Relaxed structures: amorphous SiO2/HfO2 with an oxide layer of 50% Al and 50% Th

Each slab has the added oxide between SiO2 below and HfO2 above. Learned potentials melted, quenched and relaxed it. DFT then relaxed only its middle, for up to 12 steps.

A slab (Al4Hf24O110Si24Th4), relaxed in r2SCAN:
166
Lattice="10.5 0 0 0 10.5 0 0 0 29" pbc="T T F"
O 3.78 10.468 5.138
O 1.109 0.936 5.217
O 9.047 0.356 5.428
O 6.567 9.819 5.397
O 8.426 7.992 5.555
Si 2.573 0.771 5.898
Si 8.095 9.594 5.929
Si 10.237 1.318 6.052
O 10.096 2.97 6.062
O 6.473 6.124 6.054
Si 5.128 10.182 6.062
O 3.135 2.263 6.236
O 8.878 5.301 6.301
Si 7.968 6.648 6.411
O 5.051 3.951 6.582
O 5.435 1.147 6.744
O 4.681 8.892 6.947
Si 4.541 2.48 7.032
Si 9.962 4.317 7.024
Si 5.628 5.337 7.205
O 0.673 5.413 7.304
O 2.347 10.496 7.333
O 8.275 9.634 7.542
O 10.433 0.871 7.607
O 2.32 7.533 7.722
O 4.578 6.407 7.812
O 7.896 7.128 7.98
Si 3.906 7.888 7.961
Si 0.96 6.769 8.198
O 10.276 7.886 8.185
Si 1.273 0.52 8.438
O 6.603 4.826 8.403
O 9.624 3.639 8.471
Si 8.754 8.41 8.494
O 4.354 2.448 8.639
O 1.891 1.875 9.046
O 3.805 8.603 9.387
O 0.85 6.168 9.736
O 0.957 10.111 9.729
Si 3.358 1.967 9.763
Si 9.449 2.953 9.916
Si 7.284 4.716 9.904
O 8.329 8.871 9.963
O 8.683 5.62 10.118
O 7.904 3.225 10.198
O 4.024 0.616 10.327
O 9.719 1.423 10.273
Si 4.22 9.477 10.685
Si 10.16 5.804 10.771
O 2.954 3.104 10.866
O 0.106 3.876 10.937
O 5.736 8.903 10.874
Si 0.214 0.333 11.008
O 6.257 4.891 11.12
Si 7.291 9.232 11.21
O 7.165 0.335 11.474
Si 1.523 3.098 11.668
O 1.191 1.467 11.785
O 3.299 9.417 11.969
O 10.293 9.731 12.028
O 10.175 6.698 12.059
O 7.883 8.408 12.44
O 6.293 2.54 12.53
Si 6.121 4.172 12.612
Al 9.598 8.258 12.786
Si 6.717 1.009 12.894
O 1.849 3.644 13.1
O 4.681 4.589 13.146
Th 2.988 0.595 13.526
O 7.386 4.668 13.519
O 5.355 0.378 13.643
O 7.945 0.693 13.875
Al 3.309 4.097 14.071
O 10.046 8.456 14.467
O 2.93 9.193 14.571
O 3.771 2.505 14.749
O 1.195 0.819 14.962
O 8.984 3.151 15.102
Si 7.73 4.179 15.052
O 2.723 5.278 15.172
Al 8 10.195 15.307
O 7.449 8.491 15.537
O 6.427 3.381 15.587
Th 5.161 8.876 15.579
Th 1.111 9.012 15.84
Hf 10.448 2.113 15.907
Hf 5.313 1.84 15.971
O 7.953 5.482 15.99
O 6.557 0.329 16.149
O 0.882 3.823 16.206
O 9.358 0.269 16.262
Si 1.572 5.282 16.281
O 3.957 0.255 16.374
O 0.661 6.647 16.351
O 3.969 7.304 16.383
Th 8.759 7.133 17.132
O 2.255 5.283 17.832
O 10.387 9.01 17.934
O 0.015 1.822 17.954
O 5.143 2.224 17.974
O 2.476 8.958 18.004
O 5.058 8.926 18.104
O 7.841 9.091 18.091
O 2.651 1.946 18.218
O 4.805 5.368 18.222
O 8.057 2.124 18.304
O 9.683 5.131 18.285
Hf 3.716 7.192 18.314
Hf 3.649 0.143 18.425
Hf 8.974 0.24 18.38
Hf 3.576 3.714 18.58
Al 8.908 3.623 18.841
O 7.307 6.924 19.06
Hf 1.129 1.888 19.648
Hf 6.41 1.989 19.621
Hf 0.771 5.464 19.59
O 2.137 7.057 19.64
Hf 1.022 8.832 19.602
Hf 6.458 8.902 19.55
O 7.395 3.929 19.721
Hf 6.147 5.483 19.699
O 7.428 0.233 19.842
O 2.168 0.101 19.865
O 2.108 3.781 19.906
O 4.944 0.29 19.999
O 10.164 0.184 20.053
O 10.128 3.497 20.119
O 4.87 3.607 20.139
O 4.945 7.243 20.099
O 10.187 7.189 20.094
O 0.82 1.927 21.745
O 0.823 5.423 21.744
O 0.822 8.924 21.745
O 6.075 8.924 21.75
O 6.073 1.927 21.751
O 6.072 5.428 21.752
O 3.547 1.929 21.948
O 8.793 1.928 21.939
O 3.546 5.43 21.946
O 8.795 5.431 21.939
O 3.545 8.931 21.947
O 8.797 8.928 21.939
Hf 4.661 0.18 22.239
Hf 9.91 0.18 22.227
Hf 4.661 3.681 22.236
Hf 9.91 3.679 22.225
Hf 4.659 7.181 22.238
Hf 9.911 7.179 22.226
Hf 2.074 1.928 23.332
Hf 7.327 1.926 23.333
Hf 2.073 5.426 23.332
Hf 7.328 5.429 23.333
Hf 2.072 8.928 23.333
Hf 7.329 8.925 23.333
O 0.781 0.178 23.701
O 6.035 0.178 23.708
O 0.78 3.679 23.7
O 6.034 3.681 23.708
O 0.78 7.179 23.701
O 6.033 7.183 23.708
O 3.221 0.179 23.762
O 8.476 0.177 23.755
O 3.222 3.679 23.76
O 8.474 3.679 23.752
O 3.219 7.179 23.761
O 8.476 7.177 23.756

A slab (Al4Hf24O110Si24Th4), relaxed in r2SCAN:
166
Lattice="10.5 0 0 0 10.5 0 0 0 29" pbc="T T F"
O 0.8 4.905 5.136
O 2.121 7.28 5.12
O 3.674 9.359 5.425
O 4.831 1.484 5.529
O 0.813 2.128 5.481
O 10.127 7.461 5.491
O 3.021 3.514 5.597
Si 0.868 6.426 5.703
O 6.137 9.443 5.76
Si 1.425 3.586 5.884
O 0.05 10.174 5.894
Si 4.831 10.38 6.003
Si 3.241 7.932 6.092
Si 4.372 2.923 6.285
O 5.405 4.219 6.27
O 4.287 6.705 6.276
Si 9.913 8.779 6.444
O 6.742 6.724 6.512
Si 0.687 0.964 6.631
O 8.355 8.876 6.674
Si 6.857 8.357 6.756
Si 5.452 5.758 6.883
O 1.055 6.288 7.322
O 2.126 0.716 7.374
O 1.073 3.748 7.46
O 2.691 8.242 7.609
O 4.603 10.493 7.596
O 4.023 2.496 7.828
O 10.264 1.556 7.855
O 0.096 8.623 7.907
Si 3.498 0.993 8.226
Si 1.317 7.613 8.212
O 6.269 8.581 8.242
O 5.309 5.519 8.49
Si 0.381 2.865 8.614
O 9.632 3.713 9.2
O 1.368 7.185 9.742
O 3.369 0.708 9.812
O 1.379 2.599 9.827
Si 6.735 8.522 9.774
Si 5.089 5.952 10.023
O 8.306 8.248 10
O 5.92 7.287 10.43
O 9.244 5.938 10.515
O 6.516 9.946 10.501
Si 9.387 4.356 10.65
O 3.639 6.092 10.665
O 6.023 1.992 10.761
O 5.638 4.693 10.937
O 8.047 3.687 11.224
Si 8.983 7.384 11.178
Si 1.447 7.607 11.293
Si 1.264 2.892 11.433
Si 6.492 3.423 11.404
O 2.468 8.82 11.484
Si 6.377 0.612 11.562
O 0.124 4.016 11.646
O 10.4 8.101 11.633
Th 2.8 0.352 11.941
O 2.775 3.27 11.899
O 0.946 1.472 12.128
O 1.68 6.517 12.456
O 5.171 0.07 12.574
O 8.273 7.274 12.606
O 7.483 1.036 12.679
Th 3.503 5.222 12.726
O 6.156 3.286 12.987
Si 6.975 2.131 13.846
O 2.084 4.553 14.239
Th 9.873 7.41 14.207
Si 5.153 0.006 14.285
O 0.999 9.342 14.284
O 3.547 10.418 14.435
O 9.293 5.165 14.608
O 5.804 1.418 14.717
O 8.149 2.705 14.675
O 5.886 5.37 14.808
O 3.966 7.071 14.869
O 5.895 9.312 15.025
O 9.009 9.556 15.068
Al 7.614 5.516 15.221
Al 10.483 0.012 15.29
O 10.47 1.721 15.52
O 1.368 6.772 15.581
O 7.981 7.191 15.587
Si 1.931 5.213 15.679
Si 4.788 6.018 15.799
Th 2.597 8.735 15.793
Hf 9.576 3.421 15.907
O 3.504 5.005 16.29
Hf 7.504 9.125 16.288
O 0.814 4.469 16.58
O 7.825 4.463 16.591
O 0.803 9.847 16.722
O 7.344 0.258 17.288
O 5.317 6.34 17.292
O 8.73 8.675 18.102
O 9.513 3.412 18.176
O 2.362 6.153 18.346
O 2.693 8.827 18.259
O 5.508 9.137 18.322
O 2.77 0.755 18.384
O 5.921 3.902 18.448
O 9.493 6.028 18.356
O 2.517 3.645 18.487
Hf 7.823 4.844 18.521
Hf 4.114 5.003 18.532
O 9.637 0.583 18.699
Hf 0.727 4.958 18.711
Hf 0.983 10.317 18.67
Al 8.031 10.311 18.843
Al 4.102 10.1 18.912
O 7.392 6.544 19.626
Hf 9.296 7.574 19.703
O 4.622 1.162 19.774
Hf 2.746 2.259 19.842
Hf 2.423 7.548 19.849
Hf 5.879 7.897 19.828
O 7.621 1.274 19.873
Hf 9.561 2.251 19.877
Hf 6.06 2.514 19.927
O 4.33 6.526 19.884
O 0.952 1.354 20.079
O 0.644 6.532 20.094
O 0.68 8.991 20.158
O 0.543 3.817 20.336
O 4.237 3.758 20.347
O 7.843 3.778 20.288
O 7.672 9.098 20.303
O 4.071 9.069 20.399
O 2.449 2.636 21.964
O 5.946 2.638 21.966
O 9.447 2.633 21.968
O 2.448 7.885 21.98
O 5.946 7.886 21.98
O 9.447 7.882 21.978
O 2.447 5.163 22.165
O 5.953 5.163 22.169
O 9.45 5.161 22.165
O 2.448 10.411 22.167
O 5.951 10.411 22.169
O 9.448 10.405 22.172
Hf 0.698 4.048 22.45
Hf 4.199 4.051 22.45
Hf 7.7 4.048 22.453
Hf 0.7 9.296 22.463
Hf 4.198 9.298 22.463
Hf 7.697 9.296 22.465
Hf 2.449 1.387 23.549
Hf 5.949 1.386 23.55
Hf 9.449 1.382 23.552
Hf 2.449 6.63 23.559
Hf 5.95 6.632 23.561
Hf 9.45 6.629 23.559
O 0.701 2.677 23.92
O 4.195 2.679 23.921
O 7.695 2.675 23.922
O 0.699 7.924 23.935
O 4.197 7.924 23.935
O 7.694 7.923 23.936
O 0.699 0.238 23.982
O 4.199 0.24 23.98
O 7.699 0.237 23.985
O 0.698 5.483 23.98
O 4.199 5.484 23.979
O 7.704 5.482 23.983

A slab (Al4Hf24O110Si24Th4), relaxed in r2SCAN:
166
Lattice="10.5 0 0 0 10.5 0 0 0 29" pbc="T T F"
O 8.537 1.519 5.282
O 7.627 9.33 5.318
O 7.318 6.586 5.383
O 9.685 7.836 5.514
O 0.241 3.421 5.624
O 8.149 4.062 5.556
O 1.026 5.926 5.788
Si 9.214 2.897 5.941
O 5.529 4.662 5.928
Si 8.112 7.9 5.948
Si 7.677 0.293 6.012
Si 7.079 5.138 6.118
O 2.837 4.144 6.176
O 6.146 0.677 6.446
Si 1.261 4.443 6.425
Si 0.442 7.311 6.366
O 1.574 8.473 6.632
Si 4.309 4.074 6.854
O 4.557 2.524 7.166
O 8.451 0.153 7.43
O 9.367 2.627 7.538
O 7.882 7.853 7.569
O 7.405 5.312 7.71
Si 5.653 1.527 7.765
O 10.353 6.924 7.817
O 3.285 7.091 7.93
O 0.984 4.418 8.045
Si 2.449 8.462 8.016
Si 8.473 1.536 8.298
O 4.376 4.827 8.289
O 7.002 2.208 8.368
O 3.362 9.729 8.364
Si 7.291 6.694 8.558
O 5.745 7.101 8.706
Si 4.351 6.326 8.864
O 5.034 0.905 9.1
O 1.311 8.773 9.165
Si 9.879 6.282 9.307
Si 0.8 4.012 9.579
O 9.848 4.71 9.731
O 8.35 6.682 9.736
Si 4.014 10.357 9.72
O 9.026 1.156 9.765
O 0.742 2.453 9.893
O 3.948 6.295 10.418
O 0.423 6.802 10.442
O 1.936 4.625 10.527
Si 0.598 8.389 10.542
O 2.919 0.499 10.729
O 4.846 9.362 10.681
Si 10.173 1.639 10.783
O 9.588 8.902 10.8
Si 3.16 5.231 11.365
O 0.5 0.507 11.554
O 7.048 3.143 11.695
O 1.678 8.797 11.728
O 7.237 9.646 11.747
O 4.079 3.976 11.815
Si 1.955 10.463 11.915
O 9.565 2.482 12
Si 8.534 8.714 12.04
Si 5.649 9.533 12.1
Al 5.685 3.838 12.427
O 7.932 7.277 12.405
Si 8.163 2.717 12.771
O 2.831 5.975 12.763
O 5.228 8.155 12.906
O 5.228 0.26 13.029
O 6.046 5.311 13.304
Al 6.484 6.987 13.29
O 9.43 9.185 13.31
O 2.434 0.028 13.435
O 7.675 1.49 13.72
O 8.599 3.93 13.805
O 5.402 2.984 13.963
Th 2.716 8.015 13.972
Al 5.982 1.325 14.18
O 1.349 3.193 14.178
Th 3.292 4.102 14.526
Al 10.136 3.424 14.621
Si 9.771 8.809 14.839
O 1.608 6.41 15.049
O 6.67 6.984 15.046
O 0.829 9.194 15.04
O 9.989 1.762 15.238
Hf 6.818 4.75 15.316
O 9.51 7.307 15.357
Th 1.526 0.873 15.694
O 3.454 2.128 15.793
O 3.814 8.105 15.78
O 8.571 9.517 15.759
O 6.037 1.056 15.924
O 10.243 4.65 15.853
O 4.952 4.757 15.988
O 7.935 3.358 16.27
Si 0.983 5.593 16.293
Hf 7.866 7.611 16.459
Th 8.329 1.2 16.65
O 2.369 4.745 16.668
O 7.852 5.694 16.866
O 3.006 10.388 17.225
O 0.097 0.116 17.374
Hf 4.483 1.322 17.367
O 0.286 6.179 17.653
Hf 3.933 8.486 17.683
O 0.247 3.059 17.801
O 5.428 9.935 17.845
O 5.492 3.106 17.866
Hf 9.161 4.335 17.909
Hf 3.986 4.56 18.015
O 4.832 6.524 18.03
O 7.37 7.958 18.433
O 3.089 2.567 18.512
O 8.272 2.569 18.633
O 2.392 7.891 18.705
O 8.375 10.394 18.88
Hf 10.305 10.12 19.209
O 2.468 4.986 19.336
O 7.691 4.97 19.311
Hf 1.338 3.123 19.405
Hf 6.32 6.492 19.41
Hf 6.616 3.145 19.507
Hf 1.157 6.565 19.464
Hf 6.553 9.845 19.471
O 5.697 1.221 19.791
O 5.193 4.725 19.902
O 10.44 4.731 19.882
O 10.407 8.21 19.935
O 0.26 1.359 19.995
O 5.309 8.281 19.979
O 1.244 3.016 21.597
O 6.492 3.021 21.577
O 1.243 6.521 21.6
O 6.49 6.525 21.579
O 1.244 10.023 21.599
O 6.489 10.032 21.575
O 3.962 3.023 21.781
O 9.217 3.018 21.785
O 3.96 6.525 21.777
O 9.217 6.521 21.787
O 3.96 10.024 21.779
O 9.216 10.02 21.783
Hf 5.08 1.274 22.059
Hf 10.335 1.27 22.079
Hf 5.078 4.774 22.06
Hf 10.332 4.769 22.082
Hf 5.077 8.276 22.058
Hf 10.333 8.272 22.082
Hf 2.499 3.02 23.179
Hf 7.74 3.019 23.166
Hf 2.499 6.522 23.18
Hf 7.74 6.522 23.166
Hf 2.499 10.022 23.18
Hf 7.74 10.023 23.164
O 6.447 1.278 23.536
O 6.446 4.776 23.533
O 6.447 8.281 23.529
O 1.204 1.274 23.557
O 3.648 1.271 23.597
O 8.889 1.268 23.598
O 1.202 4.771 23.556
O 3.646 4.774 23.595
O 8.886 4.769 23.597
O 1.203 8.273 23.557
O 3.647 8.272 23.596
O 8.887 8.273 23.599

A slab (Al4Hf24O110Si24Th4), relaxed in r2SCAN:
166
Lattice="10.5 0 0 0 10.5 0 0 0 29" pbc="T T F"
O 0.289 7.352 5.342
O 8.168 8.371 5.34
O 7.539 0.433 5.5
O 8.546 5.795 5.55
O 2.95 8.216 5.547
O 5.524 9.154 5.472
O 7.878 3.098 5.876
Si 9.219 7.242 5.875
Si 7.068 9.426 5.942
O 3.415 0.221 6.202
O 10.325 4.081 6.247
Si 4.06 9.236 6.201
O 9.895 1.526 6.269
Si 1.636 7.568 6.268
Si 8.265 1.59 6.377
O 1.94 2.366 6.395
Si 8.732 4.411 6.368
Si 0.412 2.685 6.812
O 2.099 6.208 7.041
Si 2.875 1.327 7.246
O 9.375 7.399 7.492
O 1.203 8.597 7.458
O 7.112 9.356 7.574
O 4.313 8.902 7.752
O 4.19 2.051 7.892
O 8.316 4.594 7.912
O 7.849 1.303 7.956
O 9.588 9.929 8.206
Si 10.303 8.498 8.255
O 1.874 0.763 8.436
O 0.317 2.795 8.441
O 5.764 4.244 8.441
O 3.12 4.274 8.466
Si 2.657 5.803 8.516
Si 8.041 10.284 8.541
Si 4.426 3.384 8.794
O 3.954 6.67 8.971
Si 7.259 4.343 9.137
Si 4.475 8.14 9.139
Si 1.079 1.778 9.454
O 6.011 7.987 9.603
O 1.516 5.997 9.652
O 0.015 8.125 9.791
O 7.426 2.961 9.992
O 7.495 10.094 10.022
O 7.475 5.566 10.226
O 2.079 2.532 10.438
O 4.546 3.02 10.375
O 3.716 8.785 10.425
O 0.082 1.056 10.457
Si 0.697 6.951 10.676
Si 6.794 8.829 10.699
O 9.903 6.131 11.288
Si 3.318 2.808 11.419
Si 8.264 6.295 11.449
O 7.886 7.919 11.444
Si 7.88 2.567 11.495
O 8.494 1.077 11.777
O 9.004 3.628 11.901
O 1.564 7.529 11.886
O 5.748 9.326 11.89
Si 10.104 0.866 12
Si 4.158 8.691 11.982
O 2.949 4.104 12.289
O 0.035 9.847 12.333
O 3.611 1.644 12.51
O 6.631 2.553 12.555
O 4.485 7.286 12.754
O 3.122 9.534 12.87
O 7.999 5.951 12.994
O 0.021 1.78 13.29
Hf 1.136 8.734 13.478
Th 9.783 4.659 13.66
Al 3.043 4.159 13.982
Si 6.859 2.251 14.133
Th 7.054 9.197 14.124
Hf 3.545 0.665 14.196
O 0.18 6.957 14.16
Si 4.282 6.777 14.318
O 7.682 0.86 14.454
O 4.364 5.162 14.513
O 1.56 4.818 14.649
O 9.466 9.178 14.617
O 5.137 10.067 14.577
O 1.726 10.4 14.742
O 5.396 2.207 14.829
O 7.695 3.491 14.783
O 2.817 7.322 14.791
O 5.536 7.393 15.146
O 3.009 2.818 15.246
Th 10.086 0.795 15.472
Al 1.43 6.457 15.502
Al 9.467 7.518 15.518
O 10.19 3.266 15.62
O 9.252 5.69 15.795
O 7.806 8.068 16.025
O 0.607 7.949 16.291
Hf 4.862 3.294 16.488
Hf 1.447 3.51 16.485
Al 6.45 7.162 16.649
Hf 8.353 3.962 16.68
O 8.686 1.858 17.025
O 1.521 5.497 17.04
O 1.206 1.584 17.11
O 6.959 5.552 17.12
O 4.217 4.946 17.446
O 4.27 1.866 17.662
O 6.53 3.203 17.667
O 9.906 10.228 17.831
O 5.54 7.591 18.106
Hf 0.664 8.664 18.094
O 9.474 3.91 18.407
O 2.103 3.438 18.502
O 9.735 7.38 18.514
O 2.392 9.902 18.466
O 2.32 7.445 18.573
Hf 9.419 1.448 18.829
Hf 2.55 5.388 18.823
Hf 2.425 1.419 18.884
Hf 5.813 5.343 18.876
Hf 5.762 2.008 19.319
Hf 9.496 5.678 19.368
Th 3.977 8.55 19.46
O 7.643 1.136 19.694
O 4.986 3.713 19.68
O 0.689 1.071 19.834
O 4.276 0.665 19.855
O 0.872 5.631 19.945
O 7.563 5.725 19.872
O 4.19 6.192 19.855
O 2.492 2.167 21.518
O 5.989 2.163 21.516
O 9.492 2.161 21.516
O 2.485 7.415 21.512
O 5.991 7.412 21.514
O 9.494 7.412 21.514
O 2.49 4.888 21.707
O 5.992 4.887 21.708
O 9.491 4.883 21.703
O 2.492 10.14 21.709
O 5.991 10.136 21.706
O 9.491 10.136 21.705
Hf 0.742 0.756 21.999
Hf 4.242 0.757 22
Hf 7.742 0.754 21.998
Hf 0.74 6.006 21.996
Hf 4.241 6.004 21.995
Hf 7.743 6.003 21.996
Hf 2.49 3.421 23.1
Hf 5.991 3.419 23.099
Hf 9.491 3.419 23.098
Hf 2.489 8.669 23.096
Hf 5.99 8.669 23.096
Hf 9.491 8.668 23.097
O 0.741 2.129 23.471
O 4.242 2.129 23.473
O 7.74 2.128 23.468
O 0.739 4.57 23.525
O 4.24 4.571 23.525
O 7.742 4.57 23.526
O 0.74 7.377 23.47
O 4.237 7.379 23.463
O 7.743 7.378 23.466
O 0.74 9.82 23.526
O 4.241 9.819 23.526
O 7.74 9.819 23.525

A slab (Al4Hf24O110Si24Th4), relaxed in r2SCAN:
166
Lattice="10.5 0 0 0 10.5 0 0 0 29" pbc="T T F"
O 8.62 4.161 5.151
O 5.714 4.137 5.343
O 0.747 5.16 5.309
O 2.702 7.331 5.436
O 5.277 7.773 5.623
O 3.892 2.138 5.771
Si 7.195 4.681 5.821
O 7.341 6.293 5.76
O 3.81 9.864 5.948
Si 10.064 4.243 5.971
Si 2.022 5.938 6.026
O 3.202 4.806 6.059
Si 4.367 3.67 6.194
Si 3.845 8.242 6.191
O 0.061 2.708 6.32
O 7.486 8.92 6.409
Si 6.628 7.547 6.477
O 9.301 0.423 6.589
Si 3.911 0.792 6.729
Si 8.727 9.537 7.24
O 9.757 8.275 7.322
Si 9.943 1.676 7.444
O 7.202 4.192 7.359
O 9.688 4.899 7.422
O 1.394 6.51 7.408
O 2.667 0.768 7.74
O 5.21 1.019 7.725
O 4.679 3.568 7.783
O 3.847 7.892 7.795
O 6.277 7.185 8.044
Si 0.535 7.675 8.129
Si 8.517 4.153 8.279
O 8.979 2.593 8.396
O 1.433 8.998 8.373
O 0.371 0.977 8.575
Si 5.148 2.332 8.712
O 8.257 10.079 8.691
Si 1.675 0.043 8.777
Si 4.896 7.31 8.901
O 6.618 2.402 9.446
O 4.379 5.811 9.514
O 0.145 6.967 9.488
O 8.108 4.562 9.768
O 4.146 2.825 9.921
O 2.08 4.38 9.996
O 5.01 8.371 10.099
Si 3.679 4.441 10.25
Si 8.355 9.747 10.303
O 1.788 0.239 10.386
Th 0.465 2.942 10.538
Si 7.486 3.217 10.601
O 8.695 8.175 10.627
O 9.58 0.117 10.866
Si 10.121 7.437 10.936
O 6.893 10.031 10.923
O 8.873 2.661 11.188
Si 5.638 9.105 11.418
Al 0.575 10.14 11.599
O 10.022 6.019 11.698
O 0.629 8.427 11.698
O 6.476 3.533 11.782
O 4.056 4.449 11.856
O 4.544 10.141 12.045
O 1.518 2.397 12.183
O 6.066 8.045 12.54
Si 5.135 3.562 12.694
O 4.696 2.041 13.098
O 0.319 0.358 13.315
O 8.483 4.882 13.344
Si 9.841 5.763 13.294
Si 4.444 0.465 13.45
Al 1.594 1.619 13.698
O 0.658 5.089 13.903
O 2.874 0.412 14.003
O 8.465 9.689 13.987
O 5.612 4.27 14.07
O 9.652 7.155 14.114
Si 9.852 10.211 14.52
Th 6.916 8.146 14.578
O 5.322 10.202 14.596
Hf 7.433 4.295 14.833
O 1.403 2.69 15.022
Al 0.505 7.389 15.283
O 0.342 9.173 15.287
Al 0.776 4.376 15.525
O 9.484 3.664 15.619
O 9.606 0.879 15.678
O 7.365 2.338 15.692
O 7.372 6.001 15.748
O 2.284 7.52 15.695
O 2.615 4.612 16.08
Si 8.926 2.27 16.201
O 4.156 1.476 16.289
O 0.184 6.007 16.349
Th 2.722 9.746 16.295
O 5.09 6.981 16.356
O 6.903 9.042 16.484
Hf 2.645 2.613 16.703
Hf 3.406 6.244 16.927
Th 6.189 0.556 17.009
O 1.479 0.95 16.98
O 0.784 3.823 17.653
Hf 6.553 6.134 17.662
O 8.943 2.086 17.811
O 1.026 9.152 17.849
O 4.474 9.757 17.778
O 7.903 4.526 17.922
O 4.835 4.913 17.941
Hf 9.85 5.494 18.106
Hf 10.277 0.265 18.202
O 8.32 10.169 18.224
O 8.482 7.037 18.265
O 3.142 7.394 18.609
O 3.056 2.475 18.684
O 6.165 2.19 18.826
O 0.567 6.46 19.243
O 6.15 7.395 19.15
Hf 7.895 3.185 19.41
Hf 7.992 8.645 19.433
Hf 1.241 3.236 19.529
Hf 4.632 3.566 19.465
Hf 4.609 8.694 19.482
O 0.373 1.477 19.558
Hf 1.337 8.212 19.563
O 9.789 4.182 19.869
O 9.986 9.336 19.926
O 6.33 9.751 20.016
O 6.436 4.443 20.066
O 2.88 4.48 20.086
O 2.861 9.54 20.095
O 1.137 3.191 21.656
O 4.636 3.196 21.653
O 8.144 3.191 21.655
O 1.141 8.44 21.663
O 4.64 8.444 21.661
O 8.149 8.439 21.664
O 4.64 5.722 21.849
O 1.136 0.468 21.859
O 4.638 0.47 21.853
O 8.141 0.466 21.858
O 1.139 5.718 21.857
O 8.141 5.719 21.853
Hf 2.89 4.608 22.137
Hf 6.389 4.609 22.136
Hf 9.89 4.606 22.141
Hf 2.887 9.856 22.146
Hf 6.388 9.857 22.145
Hf 9.89 9.854 22.15
Hf 1.137 1.945 23.244
Hf 4.637 1.946 23.238
Hf 8.139 1.943 23.242
Hf 1.14 7.191 23.248
Hf 4.642 7.192 23.243
Hf 8.143 7.19 23.247
O 2.887 3.241 23.612
O 6.386 3.239 23.608
O 9.888 3.239 23.617
O 2.889 8.488 23.62
O 6.391 8.488 23.617
O 9.893 8.486 23.626
O 2.888 0.8 23.668
O 6.386 0.799 23.666
O 9.887 0.797 23.672
O 2.894 6.045 23.665
O 6.39 6.046 23.664
O 9.889 6.044 23.669
